Relaxed structures: P4/mmm TiAlN2(001) [rock salt (100)] on I-42m Cu2CdSnS4(001)

4 cells of TiAlN2(001) on 1 of Cu2CdSnS4(001), with [010] along [100]; the film is strained by −4.9% and −4.9% in the plane and +4.6% along its normal. The learned potential PET-MAD placed the film on the substrate, for up to three pairs of terminations. DFT then relaxed up to 6 Å on each side of the interface, with the rest of the substrate held and the rest of the film rigid, and the same atoms of each slab alone.

The strained slab of P4/mmm TiAlN2(001) [rock salt (100)] alone (12 Al, 24 N and 12 Ti atoms), relaxed in r2SCAN+rVV10:
48
Lattice="5.559 0 0 0 5.559 0 0 0 25.6" pbc="T T F"
N 4.926 0.904 6.851
N 2.147 3.683 6.851
Ti 0.757 2.294 7.36
Ti 3.536 2.294 7.36
Ti 0.757 5.073 7.36
Ti 3.536 5.073 7.36
N 2.147 0.904 7.621
N 4.926 3.683 7.621
Al 2.146 0.904 9.558
N 0.757 2.294 9.587
N 3.536 2.293 9.587
Al 4.926 3.683 9.558
N 0.757 5.073 9.587
N 3.536 5.074 9.587
Al 4.926 0.904 9.754
Al 2.147 3.683 9.754
N 2.146 0.904 11.829
N 4.926 0.904 11.788
Ti 0.757 2.294 11.797
Ti 3.536 2.294 11.797
N 2.146 3.683 11.788
N 4.926 3.683 11.829
Ti 0.757 5.073 11.797
Ti 3.536 5.073 11.797
Al 2.146 0.904 13.98
Al 4.926 0.904 13.98
N 0.757 2.294 13.98
N 3.536 2.294 13.98
Al 2.146 3.683 13.98
Al 4.926 3.683 13.98
N 0.757 5.073 13.98
N 3.536 5.073 13.98
N 2.147 0.903 16.154
N 4.927 0.903 16.154
Ti 0.758 2.293 16.154
Ti 3.537 2.293 16.154
N 2.147 3.683 16.154
N 4.927 3.683 16.154
Ti 0.758 5.072 16.154
Ti 3.537 5.072 16.154
Al 2.146 0.907 18.318
Al 4.926 0.907 18.318
Al 2.146 3.686 18.318
Al 4.926 3.686 18.318
N 0.755 2.295 18.401
N 3.534 2.295 18.401
N 0.755 5.074 18.401
N 3.534 5.074 18.401

The interface (12 Al, 5 Cd, 10 Cu, 24 N, 20 S, 5 Sn and 12 Ti atoms), relaxed in r2SCAN+rVV10:
88
Lattice="5.559 0 0 0 5.559 0 0 0 51.84" pbc="T T F"
S 4.006 1.345 6.74
Cu 0.001 2.786 6.661
S 1.565 4.215 6.74
Cd 0.002 0 8.246
Sn 2.784 2.78 8.275
S 1.438 1.434 9.803
S 4.131 4.121 9.802
Cu 0.003 2.775 10.977
Cu 2.784 5.553 10.974
S 4.217 1.342 12.174
S 1.342 4.217 12.174
Sn 0 0 13.694
Cd 2.78 2.78 13.694
S 1.342 1.342 15.214
S 4.217 4.217 15.214
Cu 2.78 0 16.408
Cu 0 2.78 16.408
S 4.122 1.437 17.602
S 1.437 4.122 17.602
Cd 0 0 19.122
Sn 2.78 2.78 19.122
S 1.437 1.437 20.642
S 4.122 4.122 20.642
Cu 2.78 0 21.836
Cu 0 2.78 21.836
S 4.217 1.342 23.031
S 1.342 4.217 23.031
Sn 0 0 24.55
Cd 2.78 2.78 24.55
S 1.342 1.342 26.07
S 4.217 4.217 26.07
Cu 2.839 0.089 27.238
Cu 5.537 2.771 27.289
S 1.503 4.143 28.288
S 4.135 1.433 28.54
Cd 5.519 5.361 29.858
Sn 2.619 2.745 30.077
Cu 0.666 1.881 31.503
S 4.722 3.437 31.513
S 2.012 0.162 31.585
Al 1.857 0.528 33.814
Al 4.611 3.36 33.827
Al 4.625 0.563 34.344
N 3.236 1.95 34.289
N 0.456 1.95 34.269
Al 1.844 3.338 34.336
N 0.451 4.727 34.33
N 3.244 4.722 34.334
N 4.626 0.562 36.413
Ti 0.457 1.949 36.439
Ti 3.235 1.951 36.427
N 1.845 3.338 36.409
Ti 0.456 4.729 36.428
Ti 3.236 4.728 36.435
N 1.847 0.56 36.711
N 4.625 3.338 36.713
Al 1.846 0.56 38.678
Al 4.625 0.56 38.732
N 0.456 1.95 38.737
N 3.235 1.95 38.739
Al 1.846 3.341 38.734
Al 4.625 3.341 38.678
N 0.456 4.73 38.743
N 3.235 4.73 38.743
N 1.846 0.561 40.913
N 4.625 0.561 40.913
Ti 0.456 1.95 40.913
Ti 3.235 1.95 40.913
N 1.846 3.34 40.913
N 4.625 3.34 40.913
Ti 0.456 4.73 40.913
Ti 3.235 4.73 40.913
Al 1.849 0.564 43.06
Al 4.628 0.564 43.06
N 0.458 1.953 43.07
N 3.237 1.953 43.07
Al 1.849 3.343 43.06
Al 4.628 3.343 43.06
N 0.458 4.732 43.07
N 3.237 4.732 43.07
Ti 0.459 1.954 45.141
Ti 3.239 1.954 45.141
Ti 0.459 4.733 45.141
Ti 3.239 4.733 45.141
N 1.849 0.565 45.271
N 4.628 0.565 45.271
N 1.849 3.344 45.271
N 4.628 3.344 45.271

The strained slab of P4/mmm TiAlN2(001) [rock salt (100)] alone (12 Al, 24 N and 12 Ti atoms), relaxed in r2SCAN+rVV10:
48
Lattice="5.559 0 0 0 5.559 0 0 0 24" pbc="T T F"
N 0.451 1.957 6.523
N 3.231 1.957 6.523
N 0.451 4.736 6.523
N 3.231 4.736 6.523
Al 1.841 0.567 6.62
Al 4.621 0.567 6.62
Al 1.841 3.347 6.62
Al 4.621 3.347 6.62
N 1.842 0.567 8.753
N 4.621 0.567 8.753
Ti 0.452 1.956 8.761
Ti 3.232 1.956 8.761
N 1.842 3.346 8.753
N 4.621 3.346 8.753
Ti 0.452 4.736 8.761
Ti 3.232 4.736 8.761
Al 1.842 0.567 10.934
Al 4.622 0.567 10.934
N 0.452 1.957 10.942
N 3.232 1.956 10.942
Al 1.842 3.346 10.934
Al 4.621 3.346 10.934
N 0.452 4.736 10.942
N 3.231 4.736 10.942
N 1.842 0.567 13.111
N 4.621 0.567 13.111
Ti 0.452 1.956 13.111
Ti 3.232 1.956 13.111
N 1.842 3.346 13.111
N 4.621 3.346 13.111
Ti 0.452 4.736 13.111
Ti 3.232 4.736 13.111
Al 1.845 0.569 15.258
Al 4.624 0.569 15.258
N 0.454 1.959 15.268
N 3.234 1.959 15.268
Al 1.845 3.349 15.258
Al 4.624 3.349 15.258
N 0.454 4.738 15.268
N 3.234 4.738 15.268
Ti 0.456 1.96 17.339
Ti 3.235 1.96 17.339
Ti 0.456 4.739 17.339
Ti 3.235 4.739 17.339
N 1.845 0.571 17.469
N 4.625 0.571 17.469
N 1.845 3.35 17.469
N 4.625 3.35 17.469
